Relaxed structures: P-4m2 Si3Ge(112) [diamond structure (110)] on Fd-3m La2Zr2O7(110)

2 cells of Si3Ge(112) on 1 of La2Zr2O7(110), with [11-1] along [1-10]; the film is strained by −1.4% and −1.7% in the plane and +1.0% along its normal. The learned potential PET-MAD placed the film on the substrate, for up to three pairs of terminations. DFT then relaxed up to 6 Å on each side of the interface, with the rest of the substrate held and the rest of the film rigid, and the same atoms of each slab alone.

The interface (Ge24H8La20O70Si72Zr20), relaxed in r2SCAN+rVV10:
214
Lattice="7.6252 0 0 0 10.7837 0 0 0 57.6" pbc="T T F"
O 1.7 8.136 6.752
O 5.925 8.134 6.758
La 3.809 9.623 6.981
Zr 0 9.255 7.078
O 1.493 0.008 7.305
O 6.132 0.007 7.304
O 3.814 0.68 8.626
O 0 2.134 8.846
O 3.813 5.228 8.835
La 1.927 6.744 8.758
La 5.697 6.744 8.752
O 3.81 8.34 8.791
Zr 1.81 1.202 8.921
Zr 5.815 1.199 8.92
O 0 5.549 8.904
O 0.003 8.571 8.911
O 2.254 2.711 10.297
O 5.368 2.712 10.293
O 1.597 10.747 10.444
O 6.027 10.748 10.445
Zr 3.811 4.118 10.604
La 7.624 4.053 10.598
La 3.812 9.314 10.833
Zr 0 9.361 10.824
O 2.242 5.39 11.108
O 5.381 5.387 11.113
O 1.597 8.108 11.086
O 6.028 8.105 11.081
O 3.813 0 12.643
La 1.906 1.348 12.643
La 5.719 1.348 12.643
O 0 2.696 12.643
O 3.813 3.158 12.643
O 0 5.854 12.643
Zr 1.906 6.74 12.643
Zr 5.719 6.74 12.643
O 3.813 7.626 12.643
O 0 10.322 12.643
O 2.233 5.392 14.223
O 5.392 5.392 14.223
O 1.579 8.088 14.223
O 6.046 8.088 14.223
La 0 4.044 14.549
Zr 3.813 4.044 14.549
Zr 0 9.436 14.549
La 3.813 9.436 14.549
O 1.579 0 14.876
O 6.046 0 14.876
O 2.233 2.696 14.876
O 5.392 2.696 14.876
O 3.813 0.462 16.456
Zr 1.906 1.348 16.456
Zr 5.719 1.348 16.456
O 0 2.234 16.456
O 3.813 4.93 16.456
O 0 5.392 16.456
La 1.906 6.74 16.456
La 5.719 6.74 16.456
O 3.813 8.088 16.456
O 0 8.55 16.456
O 1.579 0 18.035
O 6.046 0 18.035
O 2.233 2.696 18.035
O 5.392 2.696 18.035
La 0 4.044 18.362
Zr 3.813 4.044 18.362
Zr 0 9.436 18.362
La 3.813 9.436 18.362
O 2.233 5.392 18.689
O 5.392 5.392 18.689
O 1.579 8.088 18.689
O 6.046 8.088 18.689
O 3.813 0 20.268
La 1.906 1.348 20.268
La 5.719 1.348 20.268
O 0 2.696 20.268
O 3.813 3.158 20.268
O 0 5.854 20.268
Zr 1.906 6.74 20.268
Zr 5.719 6.74 20.268
O 3.813 7.626 20.268
O 0 10.322 20.268
O 6.082 8.182 21.719
O 5.338 5.394 21.77
O 2.217 5.443 21.871
O 1.603 8.098 21.88
La 3.894 9.243 22.105
Zr 3.805 4.12 22.239
La 7.559 4.13 22.235
Zr 0.011 9.375 22.159
O 1.643 0.003 22.459
O 6.007 0.004 22.475
O 2.182 2.761 22.478
O 5.405 2.757 22.508
Zr 1.827 1.337 23.906
Zr 5.798 1.326 23.935
O 7.535 5.59 23.991
O 7.618 2.214 24.107
O 3.789 5.103 24.081
La 1.907 6.668 24.085
O 7.624 8.558 24.138
O 3.878 8.169 24.196
O 3.808 0.986 24.352
La 5.58 6.451 24.712
O 1.553 10.71 25.363
O 6.06 10.702 25.375
Zr 0.001 9.53 25.886
La 3.796 9.804 25.927
O 1.703 8.356 26.583
O 5.912 8.382 26.63
Ge 7.578 5.957 27.864
Si 3.854 6.222 27.864
Ge 0.01 0.812 27.989
Si 1.83 7.442 28.006
Si 5.797 7.534 28.109
Si 3.864 1.055 28.201
Si 1.874 2.056 28.659
Si 5.82 2.124 28.668
Ge 1.889 8.953 29.933
Si 3.858 5.117 29.951
Si 5.764 9.004 29.994
Si 3.839 10.332 30.036
Si 7.613 5.139 30.095
Si 0.005 10.41 30.131
Ge 1.906 3.8 30.174
Si 5.754 3.792 30.214
Ge 3.822 0.916 32.009
Si 0.02 0.983 32.038
Si 0.021 6.421 32.047
Ge 3.829 6.374 32.005
Si 1.914 7.769 32.027
Si 5.749 7.766 32.011
Si 1.923 2.33 32.074
Si 5.733 2.321 32.054
Si 1.919 3.682 33.988
Ge 5.747 3.693 34.003
Si 3.805 5.041 34.01
Si 0.047 5.069 33.98
Si 1.919 9.073 33.988
Ge 5.747 9.085 34.003
Si 3.805 10.433 34.01
Si 0.047 10.461 33.98
Si 3.816 0.986 35.945
Si 1.944 2.373 35.937
Si 3.816 6.377 35.945
Si 1.944 7.765 35.937
Ge 0.019 0.997 35.96
Si 5.702 2.345 35.968
Ge 0.019 6.389 35.96
Si 5.702 7.737 35.968
Ge 1.917 3.693 37.918
Si 5.714 3.682 37.903
Si 7.599 5.041 37.925
Si 3.842 5.069 37.894
Ge 1.917 9.085 37.918
Si 5.714 9.073 37.903
Si 7.599 10.433 37.925
Si 3.842 10.461 37.894
Ge 3.814 0.997 39.875
Si 7.611 0.986 39.86
Si 1.872 2.345 39.883
Si 5.739 2.373 39.852
Ge 3.814 6.389 39.875
Si 7.611 6.377 39.86
Si 1.872 7.737 39.883
Si 5.739 7.765 39.852
Si 1.883 3.682 41.817
Ge 5.711 3.693 41.833
Si 3.769 5.041 41.84
Si 0.011 5.069 41.809
Si 1.883 9.073 41.817
Ge 5.711 9.085 41.833
Si 3.769 10.433 41.84
Si 0.011 10.461 41.809
Si 3.781 0.986 43.775
Ge 7.609 0.997 43.79
Si 5.666 2.345 43.797
Si 1.909 2.373 43.767
Si 3.781 6.377 43.775
Ge 7.609 6.389 43.79
Si 5.666 7.737 43.797
Si 1.909 7.765 43.767
Ge 1.893 3.692 45.742
Si 5.694 3.679 45.727
Si 3.82 5.059 45.713
Ge 1.893 9.084 45.742
Si 5.694 9.071 45.727
Si 3.82 10.45 45.713
Si 7.578 5.042 45.754
Si 7.578 10.434 45.754
Ge 3.802 0.981 47.698
Si 7.603 0.987 47.677
Si 1.865 2.344 47.704
Si 5.724 2.365 47.67
Ge 3.802 6.373 47.698
Si 7.603 6.379 47.677
Si 1.865 7.736 47.704
Si 5.724 7.757 47.67
Si 1.875 3.684 49.619
Ge 5.722 3.696 49.636
Si 0.009 5.069 49.617
Si 1.875 9.076 49.619
Ge 5.722 9.087 49.636
Si 0.009 10.461 49.617
Si 3.774 5.015 49.652
Si 3.774 10.406 49.652
H 3.774 0.535 50.834
H 0.021 0.577 50.81
H 1.844 2.8 50.825
H 3.774 5.927 50.834
H 0.021 5.969 50.81
H 1.844 8.192 50.825
H 5.751 2.756 50.852
H 5.751 8.148 50.852

The strained slab of P-4m2 Si3Ge(112) [diamond structure (110)] alone (Ge24H8Si72), relaxed in r2SCAN+rVV10:
104
Lattice="7.6252 0 0 0 10.7837 0 0 0 38.4" pbc="T T F"
Ge 7.615 0.634 7.616
Ge 7.615 6.026 7.616
Si 3.851 0.806 7.862
Si 3.851 6.2 7.863
Si 1.866 1.844 8.481
Si 5.794 1.905 8.51
Si 1.866 7.237 8.481
Si 5.795 7.296 8.51
Si 3.854 4.99 9.896
Si 7.62 5.101 9.935
Si 3.854 10.382 9.896
Si 7.62 10.493 9.935
Ge 1.892 3.656 9.98
Si 5.772 3.667 10.015
Ge 1.891 9.049 9.98
Si 5.772 9.059 10.015
Ge 3.831 0.917 11.915
Si 0.021 0.954 11.935
Si 0.021 6.345 11.935
Ge 3.831 6.309 11.915
Si 1.91 2.316 11.975
Si 5.755 2.316 11.954
Si 1.91 7.707 11.975
Si 5.755 7.707 11.954
Si 1.921 3.649 13.904
Ge 5.75 3.66 13.919
Si 0.049 5.036 13.896
Si 3.807 5.008 13.926
Si 1.921 9.041 13.904
Ge 5.75 9.052 13.919
Si 0.049 10.428 13.896
Si 3.807 10.4 13.926
Ge 0.022 0.964 15.876
Si 3.819 0.953 15.861
Si 1.947 2.34 15.853
Si 5.705 2.313 15.884
Si 3.819 6.345 15.861
Ge 0.022 6.356 15.876
Si 1.947 7.732 15.853
Si 5.705 7.704 15.884
Si 5.716 3.649 17.819
Ge 1.919 3.66 17.834
Si 3.844 5.036 17.811
Si 7.602 5.008 17.841
Si 5.716 9.041 17.819
Ge 1.919 9.052 17.834
Si 3.844 10.428 17.811
Si 7.602 10.4 17.841
Ge 3.816 0.964 19.791
Si 7.614 0.953 19.776
Si 1.874 2.313 19.799
Si 5.741 2.34 19.768
Si 7.614 6.345 19.776
Ge 3.816 6.356 19.791
Si 1.874 7.704 19.799
Si 5.741 7.732 19.768
Si 1.886 3.649 21.734
Ge 5.714 3.66 21.749
Si 0.014 5.036 21.726
Si 1.886 9.041 21.734
Ge 5.714 9.052 21.749
Si 0.014 10.428 21.726
Si 3.771 5.008 21.756
Si 3.771 10.4 21.756
Si 3.783 0.953 23.691
Ge 7.611 0.964 23.706
Si 1.911 2.34 23.683
Si 5.669 2.313 23.713
Si 3.783 6.345 23.691
Ge 7.611 6.356 23.706
Si 1.911 7.732 23.683
Si 5.669 7.704 23.713
Si 5.696 3.646 25.643
Si 3.822 5.026 25.629
Si 5.696 9.038 25.643
Si 3.822 10.418 25.629
Ge 1.896 3.66 25.658
Si 7.58 5.01 25.67
Ge 1.896 9.052 25.658
Si 7.58 10.401 25.67
Ge 3.805 0.948 27.614
Si 7.605 0.954 27.593
Si 1.868 2.312 27.62
Si 5.726 2.332 27.586
Ge 3.805 6.34 27.614
Si 7.605 6.346 27.593
Si 1.868 7.703 27.62
Si 5.726 7.724 27.586
Si 1.878 3.652 29.535
Si 0.011 5.036 29.533
Si 1.878 9.044 29.535
Si 0.011 10.428 29.533
Ge 5.724 3.663 29.552
Si 3.777 4.982 29.568
Ge 5.724 9.055 29.552
Si 3.777 10.374 29.568
H 0.023 0.544 30.726
H 3.777 0.502 30.75
H 1.846 2.767 30.741
H 0.023 5.936 30.726
H 3.777 5.894 30.75
H 1.846 8.159 30.741
H 5.754 2.723 30.768
H 5.754 8.115 30.768
